Relaxed point defects in ZnSc2O4 (Fd-3m)

Each is one defect in a periodic cell, named by the atoms that it adds and removes. Nearby atoms may have rearranged, and its site needn't be the most stable one. Unless it was free, the lattice is the bulk crystal's, which may come from another functional.

O in place of one Zn atom (O49Sc24Zn11, charge -1, atomic moments summing to 0.9 μB), loosely relaxed in r2SCAN:
84
Lattice="-8.7267 -4.3634 4.3634 -4.3634 4.3634 8.7267 -4.3634 8.7267 -4.3634" pbc="T T T"
Sc -4.402 6.379 -2.193
O -6.476 6.623 -2.106
O -10.713 4.195 -0.207
O -4.423 6.658 -0.114
O -6.452 8.673 -0.104
Sc -2.148 2.171 -0.002
Sc -8.733 4.376 -0.036
O -8.626 6.494 0.047
Sc -6.53 6.566 0.024
O -4.297 2.114 0.07
O -6.585 4.468 0.066
Zn -7.63 1.095 1.078
Zn -7.628 9.848 1.062
O -4.356 0.085 2.1
O -11.02 2.1 2.113
O -2.267 2.072 2.117
O -13.282 4.181 2.075
O -8.644 4.445 2.083
O -6.599 6.486 2.097
O -8.786 -0.054 2.238
Sc -2.347 -0.029 2.191
Sc -4.377 2.225 2.156
O -6.471 2.278 2.242
O -4.439 4.31 2.236
Sc -6.556 4.384 2.173
Sc -8.752 6.554 2.153
O -8.756 8.691 2.231
O -12.147 4.892 2.27
O -10.708 6.787 2.361
Zn -9.82 3.287 3.235
Zn -5.516 -1.119 3.301
Zn -5.434 7.639 3.262
O -8.893 -2.007 4.199
O -10.853 -0.06 4.275
O -4.441 2.271 4.259
O -6.467 4.3 4.27
Sc -13.064 4.417 4.326
O -8.764 6.619 4.284
O -10.787 8.698 4.31
Sc -8.663 8.708 4.307
Sc -8.722 -0.015 4.371
O -6.614 0.105 4.435
O -8.652 2.134 4.419
Sc -6.552 2.194 4.354
Sc -4.363 4.378 4.356
O -13.019 6.495 4.439
Sc -10.885 6.584 4.352
O -6.58 8.798 4.428
O -8.645 10.803 4.44
O -10.947 4.437 4.463
Zn -11.991 1.109 5.425
Zn -7.625 5.461 5.443
Zn -12.003 9.826 5.413
O -13.017 4.436 6.407
O -8.649 0.102 6.477
Sc -8.72 2.195 6.518
O -6.614 2.16 6.461
Sc -10.915 4.37 6.527
O -4.285 4.427 6.452
O -10.979 6.472 6.48
Sc -13.085 6.554 6.539
Sc -15.258 8.716 6.54
O -8.635 8.741 6.452
Sc -6.528 0.032 6.551
O -10.832 2.263 6.604
O -8.806 4.303 6.609
O -15.184 6.598 6.589
O -6.472 6.61 6.601
O -13.128 8.655 6.57
Zn -9.814 -1.086 7.608
Zn -9.831 7.624 7.649
Zn -5.43 3.282 7.663
O -8.804 2.279 8.631
O -10.843 4.288 8.632
O -13.132 6.609 8.638
Sc -10.91 2.176 8.713
Sc -8.752 4.389 8.69
Sc -15.263 6.585 8.728
O -10.987 0.078 8.763
O -13.008 2.112 8.785
O -6.653 4.42 8.815
O -10.972 2.106 10.807
Sc -13.073 2.172 10.939
Sc -15.228 4.346 10.886

O in place of one Zn atom (O49Sc24Zn11, charge -3, atomic moments summing to 0.9 μB), loosely relaxed in r2SCAN:
84
Lattice="-8.7267 -4.3634 4.3634 -4.3634 4.3634 8.7267 -4.3634 8.7267 -4.3634" pbc="T T T"
Sc -4.352 6.559 -2.189
Sc -6.528 8.69 -2.187
O -6.483 6.563 -2.116
O -10.722 4.17 -0.19
Sc -2.172 2.096 -0.085
O -4.417 6.572 -0.062
O -6.486 8.617 -0.055
Sc -8.748 4.357 0.003
Sc -6.514 6.507 -0.016
O -4.318 2.087 0.067
O -6.598 4.412 0.07
O -8.613 6.459 0.066
Zn -7.642 1.067 1.104
Zn -7.637 9.779 1.099
O -4.319 0.042 2.127
O -2.292 2.045 2.066
O -10.971 2.094 2.104
O -8.601 4.409 2.108
O -6.529 6.432 2.096
O -8.801 -0.064 2.244
Sc -10.89 -0.002 2.189
O -6.448 2.224 2.237
Sc -4.338 2.157 2.159
O -4.414 4.25 2.238
Sc -6.527 4.327 2.172
Sc -8.651 6.567 2.197
Sc -11.051 8.562 2.209
O -8.797 8.661 2.259
O -13.275 4.168 2.362
O -10.555 6.583 2.43
Zn -5.48 -1.156 3.286
Zn -9.805 3.269 3.25
Zn -5.431 7.626 3.27
O -8.965 -2.139 3.993
O -10.862 -0.119 4.295
Sc -6.524 2.082 4.338
O -4.419 2.211 4.264
O -6.452 4.237 4.273
Sc -13.081 4.341 4.341
Sc -4.345 4.311 4.347
O -8.713 6.626 4.332
O -10.841 8.621 4.309
Sc -8.733 8.728 4.346
O -6.626 0.027 4.439
O -8.621 2.101 4.391
Sc -10.834 6.478 4.366
O -6.605 8.785 4.428
O -8.643 10.82 4.429
Sc -8.758 -0.169 4.503
O -10.959 4.388 4.472
O -12.978 6.421 4.486
Zn -7.596 5.433 5.422
Zn -12.002 9.811 5.413
Zn -11.966 1.076 5.452
O -8.317 -1.403 6.146
O -6.581 2.1 6.437
O -4.286 4.404 6.418
Sc -8.646 2.354 6.452
O -13.022 4.44 6.486
O -10.979 6.467 6.506
Sc -13.08 6.555 6.536
O -6.497 6.625 6.524
O -8.643 8.792 6.464
O -8.836 0.443 6.624
O -10.84 2.309 6.576
Sc -10.946 4.37 6.585
O -8.823 4.399 6.644
O -15.189 6.58 6.592
Sc -15.274 8.708 6.56
O -13.14 8.652 6.587
Zn -9.757 -1.21 7.577
Zn -5.429 3.259 7.621
Zn -9.798 7.633 7.623
Sc -10.843 2.083 8.643
O -8.776 2.301 8.645
O -12.974 2.049 8.697
O -10.855 4.238 8.668
Sc -15.252 6.55 8.714
O -13.13 6.588 8.655
O -10.963 0.001 8.765
Sc -8.77 4.354 8.77
O -6.655 4.373 8.778
O -10.954 2.082 10.764
Sc -13.077 2.211 10.811

O in place of one Sc atom (O49Sc23Zn12, charge +1), loosely relaxed in r2SCAN:
84
Lattice="-8.7267 -4.3634 4.3634 -4.3634 4.3634 8.7267 -4.3634 8.7267 -4.3634" pbc="T T T"
Sc -6.509 8.727 -2.199
Sc -4.355 6.448 -2.061
O -6.46 6.623 -2.061
O -10.904 4.217 -0.06
O -6.428 8.681 -0.094
Sc -2.189 2.188 0
Sc -6.565 6.573 0.045
O -4.433 6.644 -0.044
O -4.297 2.083 0.089
Sc -8.801 4.386 0.068
O -6.672 4.453 0.078
O -8.662 6.487 0.114
Zn -7.601 9.854 1.038
Zn -7.683 1.061 1.08
Zn -11.978 5.461 1.119
O -11.037 2.041 2.039
O -8.775 8.654 2.02
O -4.268 0.041 2.114
O -2.242 2.098 2.108
O -8.655 4.44 2.126
O -6.561 6.454 2.119
O -8.834 -0.102 2.245
O -6.481 2.234 2.219
Sc -4.356 2.156 2.192
O -13.135 4.231 2.232
Sc -6.549 4.344 2.162
O -4.441 4.263 2.242
Sc -8.622 6.605 2.328
O -10.783 6.659 2.316
Zn -9.842 3.249 3.224
Zn -5.452 -1.099 3.282
Zn -5.4 7.619 3.266
O -8.801 -2.115 4.304
O -10.87 -0.095 4.256
Sc -8.79 0.006 4.325
Sc -6.583 2.186 4.304
O -4.459 2.25 4.269
O -6.464 4.262 4.278
Sc -4.366 4.348 4.341
Sc -13.054 4.416 4.339
O -8.779 6.491 4.32
O -10.669 8.983 4.325
O -6.657 0.071 4.383
O -8.687 2.101 4.424
O -10.954 4.45 4.428
O -12.928 6.527 4.429
Sc -10.762 6.516 4.415
O -6.472 8.771 4.407
O -9.287 9.273 4.351
O -8.998 10.654 4.389
Zn -11.998 1.056 5.455
Zn -7.642 5.417 5.454
Zn -12.17 10.019 5.663
Sc -6.471 -0.024 6.4
O -6.633 2.086 6.415
O -12.996 4.454 6.441
Sc -6.626 8.595 6.403
O -8.604 0.056 6.467
Sc -8.736 2.145 6.543
Sc -10.916 4.331 6.546
O -4.304 4.413 6.469
O -10.967 6.47 6.494
Sc -13.054 6.569 6.521
O -10.838 2.231 6.62
O -8.798 4.25 6.641
O -6.455 6.537 6.627
O -15.185 6.607 6.594
Sc -15.301 8.696 6.563
O -13.181 8.67 6.648
O -8.684 8.761 6.683
Zn -5.672 3.425 7.442
Zn -9.787 -1.093 7.632
Zn -9.866 7.601 7.709
O -10.853 4.269 8.648
O -13.195 6.622 8.641
Sc -10.917 2.15 8.731
O -8.805 2.246 8.658
Sc -8.754 4.364 8.733
Sc -15.244 6.399 8.672
O -10.981 0.047 8.81
O -12.995 2.077 8.81
O -6.636 4.428 8.797
O -10.97 2.079 10.843
Sc -13.075 2.178 10.923

O in place of one Sc atom (O49Sc23Zn12, charge -1), loosely relaxed in r2SCAN:
84
Lattice="-8.7267 -4.3634 4.3634 -4.3634 4.3634 8.7267 -4.3634 8.7267 -4.3634" pbc="T T T"
Sc -4.455 6.453 -2.291
Sc -6.541 8.738 -2.163
Sc -2.371 4.318 -2.116
O -6.534 6.637 -2.118
O -4.326 4.512 -1.838
O -10.872 4.264 -0.071
O -4.439 6.668 -0.066
O -6.426 8.643 -0.094
O -8.655 6.441 0.041
Sc -6.52 6.508 -0.041
O -4.278 2.088 0.1
Sc -2.151 2.178 0.055
Sc -8.782 4.333 0.051
O -6.69 4.411 0.116
Zn -7.608 9.843 1.009
Zn -7.692 1.083 1.092
Zn -11.973 5.471 1.133
O -8.839 8.677 1.908
O -11.03 2.049 2.041
O -4.298 0.09 2.127
O -2.252 2.125 2.143
O -8.69 4.483 2.139
O -6.608 6.465 2.052
Sc -8.699 6.718 2.099
O -8.871 -0.068 2.24
Sc -4.377 2.204 2.169
O -6.495 2.261 2.242
O -13.165 4.302 2.243
O -4.466 4.314 2.239
Sc -6.603 4.371 2.198
O -10.78 6.669 2.308
Sc -10.806 8.833 2.286
Zn -5.332 7.5 3.104
Zn -9.861 3.26 3.231
Zn -5.462 -1.065 3.313
O -8.775 -2.107 4.298
O -10.817 -0.091 4.323
O -4.443 2.293 4.253
O -6.456 4.29 4.291
Sc -13.032 4.363 4.301
Sc -4.347 4.366 4.346
O -8.447 6.677 4.314
O -11.005 8.675 4.289
Sc -8.712 0.009 4.358
O -6.647 0.103 4.42
O -8.668 2.126 4.42
Sc -6.547 2.169 4.353
O -10.922 4.506 4.426
Sc -10.903 6.711 4.403
O -6.646 8.491 4.384
O -8.671 10.989 4.43
O -12.977 6.486 4.451
O -8.106 8.118 4.473
Zn -12.026 1.092 5.4
Zn -12.042 9.816 5.459
Zn -7.495 5.337 5.59
O -4.294 4.472 6.442
O -8.644 0.098 6.455
Sc -8.745 2.169 6.531
O -6.64 2.186 6.453
O -12.995 4.438 6.451
Sc -10.889 4.387 6.52
O -10.983 6.484 6.49
O -10.853 2.272 6.604
O -8.796 4.297 6.63
Sc -13.114 6.539 6.562
O -15.21 6.621 6.588
O -6.467 6.596 6.68
O -13.191 8.642 6.653
Zn -9.764 -1.062 7.641
Zn -5.451 3.303 7.639
Zn -9.866 7.613 7.718
O -8.829 2.274 8.643
O -10.846 4.307 8.645
Sc -10.908 2.203 8.717
Sc -15.438 6.524 8.67
O -13.25 6.571 8.653
O -10.968 0.088 8.8
O -13.01 2.113 8.789
Sc -8.731 4.365 8.751
O -6.635 4.453 8.814
O -10.988 2.128 10.83
Sc -10.912 0.024 10.911
Sc -13.097 2.221 10.906

O in place of one Sc atom (O49Sc23Zn12, charge -3), loosely relaxed in r2SCAN:
84
Lattice="-8.7267 -4.3634 4.3634 -4.3634 4.3634 8.7267 -4.3634 8.7267 -4.3634" pbc="T T T"
Sc -4.405 6.424 -2.305
Sc -6.495 8.742 -2.186
O -6.503 6.637 -2.101
O -10.838 4.3 -0.075
O -4.436 6.628 -0.089
O -6.412 8.644 -0.114
Sc -2.172 2.205 0.003
Sc -6.528 6.542 0.013
O -4.284 2.097 0.097
Sc -8.772 4.347 0.062
O -6.635 4.43 0.101
O -8.622 6.432 0.062
Zn -7.575 9.823 1.024
Zn -7.697 1.091 1.075
Zn -11.948 5.463 1.126
O -8.763 8.615 1.882
O -4.271 0.073 2.126
O -10.997 2.074 2.072
O -2.241 2.118 2.116
O -8.63 4.404 2.108
O -6.553 6.452 2.107
Sc -4.353 2.183 2.181
O -13.151 4.299 2.239
O -4.424 4.284 2.236
Sc -6.56 4.353 2.187
O -8.79 -0.09 2.264
O -6.464 2.237 2.252
O -10.801 6.646 2.284
Sc -8.647 6.662 2.302
Sc -10.752 8.774 2.273
Zn -9.833 3.269 3.236
Zn -5.424 7.654 3.256
Zn -5.418 -1.076 3.364
O -10.012 8.577 4.221
O -8.789 -2.119 4.289
O -10.806 -0.091 4.293
O -4.416 2.279 4.258
O -6.413 4.252 4.287
Sc -13.019 4.354 4.305
Sc -4.332 4.365 4.341
O -8.751 6.266 4.258
O -11.504 8.688 4.304
Sc -8.718 0.001 4.362
O -6.621 0.089 4.44
O -8.638 2.119 4.442
Sc -6.525 2.162 4.365
O -10.949 4.424 4.442
O -13.008 6.433 4.441
Sc -10.747 6.64 4.413
O -6.427 8.79 4.436
O -8.628 11.081 4.439
Zn -12.007 1.082 5.38
Zn -7.592 5.392 5.476
Zn -12.191 9.977 5.643
O -8.663 0.083 6.436
O -12.976 4.437 6.444
O -4.283 4.459 6.438
Sc -6.647 8.67 6.433
O -6.613 2.142 6.473
Sc -10.888 4.358 6.518
Sc -13.08 6.544 6.529
O -10.966 6.469 6.499
Sc -8.719 2.146 6.554
O -10.834 2.245 6.613
O -15.186 6.631 6.565
O -6.445 6.565 6.637
Sc -15.283 8.728 6.582
O -8.789 4.256 6.658
O -13.206 8.65 6.666
O -8.62 8.808 6.731
Zn -9.74 -1.09 7.65
Zn -5.446 3.308 7.637
Zn -9.826 7.647 7.665
O -10.848 4.3 8.648
O -13.17 6.617 8.628
Sc -10.92 2.196 8.724
O -8.842 2.297 8.668
Sc -8.739 4.38 8.74
Sc -15.379 6.419 8.66
O -10.951 0.086 8.803
O -12.995 2.098 8.797
O -6.642 4.458 8.803
O -10.962 2.121 10.84
Sc -13.078 2.203 10.91

O in place of one Sc atom (O49Sc23Zn12, charge -5), loosely relaxed in r2SCAN:
84
Lattice="-8.7267 -4.3634 4.3634 -4.3634 4.3634 8.7267 -4.3634 8.7267 -4.3634" pbc="T T T"
Sc -4.417 6.428 -2.298
Sc -6.484 8.775 -2.182
O -6.51 6.635 -2.089
O -10.848 4.271 -0.061
O -4.44 6.606 -0.089
O -6.391 8.637 -0.117
Sc -2.173 2.205 0.016
Sc -6.53 6.538 0.035
O -4.3 2.098 0.083
Sc -8.771 4.348 0.086
O -6.614 4.425 0.132
O -8.578 6.362 0.084
Zn -7.507 9.898 1.006
Zn -7.69 1.104 1.1
Zn -11.966 5.462 1.122
O -8.858 8.618 1.319
O -2.3 2.07 2.042
O -11.014 2.063 2.075
O -8.624 4.367 2.105
O -6.566 6.486 2.138
O -8.83 -0.081 2.235
O -4.266 0.101 2.176
Sc -4.33 2.226 2.165
O -13.15 4.273 2.237
O -4.426 4.322 2.236
Sc -6.589 4.381 2.23
O -10.852 6.596 2.238
O -6.467 2.259 2.258
Sc -10.746 8.772 2.337
Sc -8.67 6.769 2.412
Zn -9.822 3.32 3.266
Zn -5.401 7.653 3.268
O -9.413 8.177 3.665
Zn -5.075 -0.735 3.806
O -4.4 2.316 4.23
O -11.753 8.624 4.237
O -8.809 -2.119 4.279
O -10.856 -0.082 4.259
Sc -8.753 0.026 4.339
O -6.367 4.251 4.305
Sc -13.002 4.351 4.312
Sc -4.292 4.369 4.337
O -8.81 5.911 4.278
O -6.727 0.138 4.397
O -8.641 2.155 4.449
Sc -6.518 2.165 4.377
Sc -10.668 6.772 4.419
O -6.426 8.794 4.424
O -8.651 11.048 4.438
O -10.983 4.365 4.463
O -13.001 6.366 4.512
Zn -11.99 1.106 5.399
Zn -7.561 5.339 5.524
Zn -12.082 9.904 5.588
O -8.688 0.14 6.366
O -4.288 4.446 6.441
Sc -6.673 8.651 6.413
O -6.605 2.167 6.48
O -12.957 4.424 6.472
Sc -10.859 4.379 6.498
O -10.948 6.486 6.521
Sc -8.709 2.168 6.57
O -10.83 2.258 6.623
Sc -13.054 6.535 6.559
O -15.181 6.632 6.578
O -6.463 6.557 6.625
Sc -15.269 8.774 6.606
O -8.783 4.253 6.719
O -13.204 8.635 6.696
O -8.665 8.796 6.662
Zn -5.447 3.314 7.641
Zn -9.821 7.655 7.688
Zn -9.261 -0.713 8.034
O -13.177 6.604 8.649
O -8.857 2.314 8.69
O -10.853 4.322 8.662
Sc -15.387 6.425 8.672
O -10.909 0.104 8.825
O -13.004 2.098 8.789
Sc -10.924 2.228 8.76
Sc -8.751 4.369 8.793
O -6.648 4.444 8.796
O -11.04 2.075 10.796
Sc -13.071 2.208 10.915

O in place of one Sc atom (O49Sc23Zn12, charge -2, atomic moments summing to 0.9 μB), loosely relaxed in r2SCAN:
84
Lattice="-8.7267 -4.3634 4.3634 -4.3634 4.3634 8.7267 -4.3634 8.7267 -4.3634" pbc="T T T"
Sc -4.403 6.434 -2.297
Sc -6.499 8.748 -2.186
O -6.502 6.645 -2.09
O -10.838 4.298 -0.078
O -4.438 6.635 -0.079
O -6.425 8.656 -0.098
Sc -2.179 2.203 0.007
Sc -6.523 6.542 0.014
O -4.289 2.094 0.097
Sc -8.777 4.349 0.067
O -6.642 4.435 0.103
O -8.631 6.455 0.084
Zn -7.574 9.85 1.025
Zn -7.697 1.088 1.078
Zn -11.974 5.444 1.103
O -8.771 8.639 1.925
O -4.276 0.068 2.126
O -11 2.073 2.068
O -2.246 2.123 2.122
O -8.639 4.431 2.128
O -6.561 6.457 2.112
Sc -4.359 2.179 2.181
O -4.431 4.284 2.24
Sc -6.554 4.353 2.186
Sc -10.796 8.74 2.187
O -8.796 -0.089 2.266
O -6.471 2.24 2.254
O -13.155 4.305 2.251
O -10.795 6.637 2.274
Sc -8.638 6.643 2.272
Zn -9.841 3.245 3.224
Zn -5.431 -1.087 3.333
Zn -5.415 7.655 3.262
O -9.916 8.563 4.197
O -8.794 -2.111 4.29
O -10.813 -0.09 4.294
O -4.427 2.276 4.264
O -6.428 4.262 4.294
Sc -13.038 4.352 4.317
Sc -4.334 4.367 4.346
O -8.764 6.306 4.277
O -11.349 8.71 4.339
Sc -8.74 0.009 4.35
O -6.623 0.082 4.44
O -8.646 2.12 4.441
Sc -6.536 2.173 4.36
O -10.95 4.429 4.434
O -12.981 6.456 4.438
Sc -10.787 6.554 4.382
O -6.436 8.787 4.431
O -8.635 11.065 4.441
Zn -12.009 1.082 5.389
Zn -7.585 5.395 5.49
Zn -12.19 9.996 5.658
O -12.973 4.445 6.446
O -4.287 4.456 6.441
Sc -6.656 8.668 6.428
O -8.635 0.073 6.452
O -6.613 2.117 6.472
Sc -10.889 4.353 6.532
O -10.958 6.469 6.477
Sc -13.069 6.55 6.54
O -10.831 2.244 6.613
Sc -8.718 2.15 6.554
O -15.177 6.632 6.561
O -6.45 6.565 6.636
Sc -15.287 8.728 6.579
O -8.783 4.258 6.65
O -13.195 8.66 6.663
O -8.634 8.812 6.72
Zn -9.756 -1.092 7.647
Zn -5.447 3.298 7.637
Zn -9.825 7.646 7.666
O -10.846 4.297 8.648
O -13.165 6.625 8.633
Sc -10.919 2.188 8.723
O -8.829 2.282 8.667
Sc -8.734 4.378 8.74
Sc -15.38 6.418 8.657
O -10.954 0.08 8.802
O -12.992 2.097 8.797
O -6.64 4.455 8.803
O -10.96 2.119 10.837
Sc -13.078 2.201 10.908

O in place of one Sc atom (O49Sc23Zn12, charge -4, atomic moments summing to 0.9 μB), relaxed in r2SCAN:
84
Lattice="-8.7267 -4.3634 4.3634 -4.3634 4.3634 8.7267 -4.3634 8.7267 -4.3634" pbc="T T T"
Sc -4.426 6.424 -2.302
Sc -6.486 8.775 -2.182
O -6.513 6.631 -2.093
O -10.852 4.274 -0.063
O -4.435 6.614 -0.085
O -6.399 8.636 -0.111
Sc -2.174 2.211 0.022
Sc -6.517 6.529 0.021
O -4.302 2.097 0.085
Sc -8.779 4.344 0.08
O -6.629 4.423 0.129
O -8.585 6.381 0.086
Zn -7.515 9.896 0.999
Zn -7.685 1.099 1.097
Zn -11.981 5.46 1.107
O -8.874 8.624 1.413
O -2.301 2.073 2.05
O -11.02 2.071 2.069
O -8.644 4.419 2.128
O -6.577 6.483 2.13
O -8.818 -0.077 2.246
O -4.27 0.102 2.177
Sc -4.333 2.225 2.166
O -13.151 4.274 2.236
O -4.436 4.321 2.241
Sc -6.581 4.377 2.22
O -10.858 6.614 2.23
O -6.476 2.262 2.263
Sc -8.681 6.717 2.31
Sc -10.755 8.764 2.331
Zn -9.85 3.273 3.236
Zn -5.406 7.651 3.265
Zn -5.083 -0.725 3.802
O -9.278 8.01 3.8
O -4.414 2.31 4.241
O -11.668 8.626 4.217
O -8.808 -2.109 4.281
O -10.843 -0.077 4.271
Sc -8.748 0.028 4.341
Sc -13.007 4.344 4.309
O -6.395 4.27 4.31
Sc -4.297 4.372 4.341
O -8.798 6.041 4.294
O -6.712 0.141 4.432
O -8.648 2.16 4.44
Sc -6.53 2.175 4.377
O -10.959 4.418 4.443
Sc -10.776 6.718 4.406
O -6.406 8.802 4.433
O -8.666 11.007 4.424
O -13.001 6.381 4.504
Zn -11.991 1.099 5.403
Zn -7.538 5.354 5.548
Zn -12.087 9.897 5.576
O -8.654 0.142 6.377
O -4.289 4.447 6.44
Sc -6.666 8.66 6.423
O -6.601 2.151 6.485
O -12.959 4.423 6.459
Sc -10.867 4.376 6.507
O -10.959 6.482 6.509
Sc -8.709 2.175 6.558
O -10.825 2.262 6.612
Sc -13.068 6.528 6.571
O -15.183 6.629 6.575
O -6.459 6.571 6.629
Sc -15.268 8.774 6.602
O -8.777 4.27 6.692
O -13.198 8.636 6.689
O -8.658 8.801 6.683
Zn -5.444 3.318 7.643
Zn -9.826 7.65 7.683
Zn -9.276 -0.717 8.013
O -8.846 2.309 8.674
O -10.847 4.322 8.652
Sc -15.392 6.424 8.663
O -13.174 6.613 8.654
O -10.909 0.102 8.82
O -13.002 2.098 8.786
Sc -10.92 2.225 8.755
Sc -8.746 4.372 8.789
O -6.647 4.446 8.796
O -11.038 2.074 10.789
Sc -13.066 2.212 10.914

Zn in place of one O atom (O47Sc24Zn13, charge +2), loosely relaxed in r2SCAN:
84
Lattice="-8.7267 -4.3634 4.3634 -4.3634 4.3634 8.7267 -4.3634 8.7267 -4.3634" pbc="T T T"
Sc -4.344 6.54 -2.126
O -6.457 6.631 -2.079
Sc -6.57 8.739 -2.133
O -4.406 6.656 -0.056
O -6.437 8.68 -0.055
Sc -2.218 2.237 -0.001
O -10.879 4.354 -0.017
Sc -8.706 4.414 0.041
Sc -6.501 6.565 0.008
O -4.282 2.102 0.088
O -6.613 4.467 0.097
O -8.626 6.514 0.147
Zn -12.863 4.676 0.288
Zn -7.612 1.093 1.087
Zn -7.599 9.859 1.095
Zn -11.194 5.934 1.666
O -4.276 0.069 2.111
O -10.969 2.138 2.123
O -2.25 2.112 2.114
O -8.636 4.515 2.149
O -6.531 6.493 2.134
Sc -10.889 0.028 2.2
Sc -4.347 2.177 2.199
O -6.46 2.265 2.246
O -13.155 4.305 2.227
Sc -6.508 4.358 2.187
O -8.787 -0.055 2.264
O -4.423 4.283 2.285
Sc -8.523 6.628 2.262
O -8.792 8.695 2.283
Zn -5.435 -1.096 3.286
Zn -9.789 3.292 3.295
Zn -5.391 7.682 3.301
O -8.817 -2.138 4.268
O -10.822 -0.056 4.304
Sc -6.563 2.178 4.316
O -4.443 2.258 4.309
O -6.459 4.286 4.303
O -8.775 6.687 4.317
O -10.813 8.683 4.288
Sc -8.708 -0.025 4.378
O -8.653 2.085 4.433
Sc -13.052 4.415 4.363
Sc -4.352 4.357 4.382
O -10.944 4.503 4.445
Sc -8.713 8.797 4.387
O -6.609 8.837 4.446
O -8.644 10.955 4.449
O -6.604 0.056 4.468
O -12.952 6.512 4.461
Sc -10.846 6.606 4.523
Zn -12.001 1.091 5.478
Zn -7.615 5.457 5.472
Zn -12.003 9.845 5.484
O -6.654 2.101 6.431
O -8.616 0.059 6.48
Sc -8.773 2.178 6.524
O -12.993 4.473 6.472
O -10.957 6.496 6.53
O -8.645 8.827 6.484
Sc -6.52 0.091 6.564
O -10.842 2.265 6.628
O -8.784 4.286 6.625
Sc -10.903 4.361 6.572
O -4.278 4.453 6.559
Sc -13.084 6.57 6.582
O -6.473 6.65 6.617
O -15.174 6.651 6.648
O -13.153 8.684 6.664
Zn -5.549 3.201 7.52
Zn -9.793 -1.099 7.641
Zn -9.791 7.669 7.691
O -8.778 2.259 8.643
Sc -10.888 2.18 8.741
O -10.802 4.289 8.66
Sc -8.703 4.356 8.728
O -13.15 6.664 8.685
O -10.969 0.07 8.82
O -12.999 2.106 8.804
O -6.514 4.45 8.808
Sc -15.222 6.548 8.755
O -10.975 2.119 10.84
Sc -10.866 0.026 10.893
Sc -13.094 2.235 10.87

Zn in place of one O atom (O47Sc24Zn13, charge +4), loosely relaxed in r2SCAN:
84
Lattice="-8.7267 -4.3634 4.3634 -4.3634 4.3634 8.7267 -4.3634 8.7267 -4.3634" pbc="T T T"
Sc -4.414 6.479 -2.158
O -6.475 6.631 -2.099
O -4.436 6.655 -0.081
O -6.444 8.671 -0.083
Sc -2.254 2.271 -0.024
O -10.912 4.3 0.014
Sc -8.704 4.404 -0.019
Sc -6.526 6.559 -0.018
O -4.308 2.107 0.095
O -6.645 4.456 0.097
O -8.648 6.497 0.155
Zn -12.825 4.887 0.266
Zn -7.621 1.103 1.071
Zn -7.619 9.84 1.065
Zn -11.036 4.305 2.048
O -4.264 0.07 2.105
O -2.249 2.118 2.105
O -10.967 2.235 2.121
O -8.861 4.528 2.141
O -6.54 6.478 2.124
Sc -2.207 0.028 2.193
Sc -10.859 0.077 2.229
Sc -4.34 2.175 2.201
O -13.071 4.299 2.179
Sc -6.494 4.339 2.18
Sc -8.48 6.628 2.231
O -8.777 -0.019 2.276
O -6.479 2.267 2.257
O -4.458 4.29 2.278
O -8.795 8.649 2.281
Zn -5.443 -1.099 3.282
Zn -5.384 7.665 3.299
Zn -9.553 3.216 3.541
O -8.88 -2.07 4.209
O -10.948 4.528 4.233
O -10.813 -0.019 4.311
Sc -6.505 2.157 4.332
O -4.428 2.267 4.307
O -6.491 4.276 4.281
O -8.819 6.636 4.271
O -10.808 8.648 4.294
Sc -8.668 -0.063 4.421
Sc -13.107 4.403 4.385
Sc -4.367 4.369 4.39
O -12.934 6.496 4.443
Sc -8.689 8.73 4.4
O -8.644 10.858 4.445
O -6.562 0.027 4.527
O -8.569 2.015 4.521
O -6.599 8.806 4.452
Sc -10.859 6.628 4.611
Zn -12.019 1.101 5.468
Zn -7.603 5.461 5.486
Zn -12.023 9.841 5.47
O -12.992 4.457 6.445
O -8.562 0.027 6.527
O -6.62 2.141 6.468
O -8.637 8.805 6.491
Sc -6.491 0.197 6.598
Sc -8.757 2.156 6.585
O -10.833 2.265 6.608
Sc -10.909 4.337 6.596
O -8.808 4.275 6.598
O -4.284 4.477 6.569
O -10.966 6.477 6.552
O -15.19 6.631 6.613
Sc -13.109 6.56 6.565
O -6.494 6.699 6.596
O -13.171 8.673 6.645
Zn -9.806 -1.1 7.646
Zn -5.497 3.216 7.591
Zn -9.79 7.665 7.706
O -10.812 4.291 8.633
Sc -10.888 2.175 8.748
O -8.782 2.266 8.661
Sc -8.7 4.368 8.721
Sc -15.247 6.479 8.673
O -13.17 6.656 8.655
O -10.984 0.07 8.825
O -12.995 2.108 8.781
O -6.518 4.476 8.804
O -10.984 2.118 10.84
Sc -13.113 2.271 10.835
Sc -10.895 0.027 10.881
